Tetragonal MgSc2Pb2 from first principles

This crystal was derived from MgSc2Ge2 (P4/mbm; itself a constructed crystal) by replacing Ge by Pb.

Method
r2SCAN: meta-GGA DFT (VASP), gave the structure
PBEsol: plane-wave DFT (VASP), relaxed for itself
SevenNet-l3i5: machine-learned potential, relaxed for itself
LDA: plane-wave DFT (GPAW), at the r2SCAN geometry

Computing times, on virtual CPUs of a shared Intel Xeon server
Method | k-points | One run
r2SCAN (VASP) | 5×5×9 | not given
r2SCAN (GPAW) | 5×5×9 | 8.2 min on 8 CPUs
PBEsol (VASP) | 5×5×9 | not given
LDA (GPAW) | 5×5×9 | 12 min on 2 CPUs
SCAN (VASP) | 5×5×9 | not given
SevenNet-l3i5 | n/a | under 1 s on 1 CPU
One run is the wall time to compute the 10-atom cell from scratch, at fixed geometry with those k-points, plus any analysis of its bands, orbitals and charges, which differs between methods.

The density of states is a broadened average over interpolated bands, and can be 20% or more from the value at the Fermi level itself.

Structure
The crystal is tetragonal (P4/mbm). Its primitive cell in extended XYZ format, in Å:
10
Lattice="0 5.3556 -5.3556 0 5.3556 5.3556 4.2661 0 0" pbc="T T T"
Mg 2.133 0 0
Mg 2.133 5.356 0
Sc 0 4.507 2.678
Sc 0 6.205 -2.678
Sc 0 2.678 -0.849
Sc 0 8.033 0.849
Pb 2.133 6.553 2.678
Pb 2.133 4.159 -2.678
Pb 2.133 2.678 1.197
Pb 2.133 8.033 -1.197

Properties
Method | Formation energy (eV/atom) | Volume per atom (Å³) | Bulk modulus (GPa) | Density of states at E_F (states/eV per atom)
r2SCAN | −0.394 | 24.47 | n/a | 0.42
PBEsol | −0.332 | 23.91 | n/a | 0.51
SevenNet-l3i5 | −0.321 | 25.24 | 55 | n/a
LDA | n/a | n/a | n/a | 0.51

It has no band gap in r2SCAN, and the states at the Fermi level are mainly Sc d.

Stability
At 0 K, SevenNet-l3i5 finds it unstable, with imaginary vibration in a supercell of 20 atoms (down to 58i cm⁻¹).